Relaxed surfaces of ZnV2O6 (C2/m)

Miller indices refer to the conventional cell with roughly a = 9.2 Å, b = 3.5 Å, c = 6.6 Å, beta = 111.5°. A slab's termination, or an adsorbate's site, needn't be the most stable one. Unless it was free, the lattice is the bulk crystal's, which may come from another functional.

A (111) slab (30 O, 10 V and 5 Zn atoms), relaxed in r2SCAN with the first 13 atoms held:
45
Lattice="4.9488 0 0 -0.9407 7.4308 0 0 0 26.8833" pbc="T T F"
O 1.068 3.751 11.43
O 2.3 6.186 11.356
O 1.719 1.899 12.729
O 3.705 4.043 12.803
O -0.454 6.894 12.803
V 0.27 3.384 13.051
Zn 2.787 5.649 13.442
V 1.295 0.485 13.833
O 1.079 4.405 14.081
O 1.869 7.256 14.08
O -0.154 1.969 14.154
O 0.498 0.117 15.454
O 3.274 5.113 15.527
O 3.614 5.444 6.823
O 2.348 0.128 6.971
O 2.505 2.902 7.314
V 2.718 6.761 7.588
Zn 1.207 1.603 8.013
V 3.441 4.02 8.055
O -0.015 3.332 8.219
O 4.64 0.419 8.454
O 2.146 5.571 8.728
O 2.828 3.662 9.879
O 1.686 1.233 10.036
O -0.06 5.811 10.131
V 1.45 5.162 10.377
Zn 4.945 0.014 10.692
V 2.501 2.292 11.041
O 4.015 1.625 11.272
O 2.499 2.243 15.611
V 4.013 1.576 15.842
Zn 1.569 3.854 16.192
V 4.123 6.137 16.506
O -0.121 2.635 16.847
O 0.685 5.488 16.753
O 3.686 0.206 17.004
O 3.428 5.728 18.155
O 1.874 3.449 18.429
O 1.58 0.536 18.664
V 2.133 7.279 18.828
Zn 0.358 2.265 18.871
V 2.856 4.538 19.295
O 4.009 0.966 19.569
O 4.166 3.74 19.912
O 1.959 5.855 20.06
